Relaxed surfaces of AgGa5Te8 (P-42m)

Miller indices refer to the conventional cell with roughly a = 6.1 Å, c = 12.4 Å. A slab's termination, or an adsorbate's site, needn't be the most stable one. Unless it was free, the lattice is the bulk crystal's, which may come from another functional.

A (001) slab (4 Ag, 20 Ga and 32 Te atoms), relaxed in r2SCAN+rVV10 with the first 30 atoms held:
56
Lattice="5.8451 0 0 0 11.6903 0 0 0 38.4179" pbc="T T F"
Ga 2.923 2.923 13.204
Ga 2.923 8.768 13.204
Te 1.325 1.325 14.54
Te 4.52 4.52 14.54
Te 1.325 7.17 14.54
Te 4.52 10.365 14.54
Ga 2.923 0 16.201
Ga 0 2.923 16.201
Ga 2.923 5.845 16.201
Ga 0 8.768 16.201
Te 4.229 1.616 17.728
Te 1.616 4.229 17.728
Te 4.229 7.461 17.728
Te 1.616 10.075 17.728
Ag 0 0 19.209
Ag 0 5.845 19.209
Te 1.616 1.616 20.69
Te 4.229 4.229 20.69
Te 1.616 7.461 20.69
Te 4.229 10.075 20.69
Ga 2.923 0 22.217
Ga 0 2.923 22.217
Ga 2.923 5.845 22.217
Ga 0 8.768 22.217
Te 4.52 1.325 23.877
Te 1.325 4.52 23.877
Te 4.52 7.17 23.877
Te 1.325 10.365 23.877
Ga 2.923 2.923 25.213
Ga 2.923 8.768 25.213
Ag 0 0 8.142
Te 4.441 4.45 8.51
Te 1.404 7.24 8.51
Te 1.797 1.797 8.555
Te 4.048 9.893 8.555
Ga 2.923 0 10.114
Ga 0 3.013 10.088
Ga 2.923 5.845 10.052
Ga 0 8.677 10.088
Te 4.539 1.353 11.763
Te 1.372 4.521 11.806
Te 4.473 7.17 11.806
Te 1.306 10.337 11.763
Te 1.372 1.324 26.612
Te 4.473 10.366 26.612
Te 4.539 4.492 26.655
Te 1.306 7.198 26.655
Ga 0 2.832 28.33
Ga 2.923 5.845 28.304
Ga 0 8.858 28.33
Ga 2.923 0 28.366
Te 4.441 1.395 29.908
Te 1.797 4.048 29.863
Te 4.048 7.642 29.863
Te 1.404 10.295 29.908
Ag 0 5.845 30.276
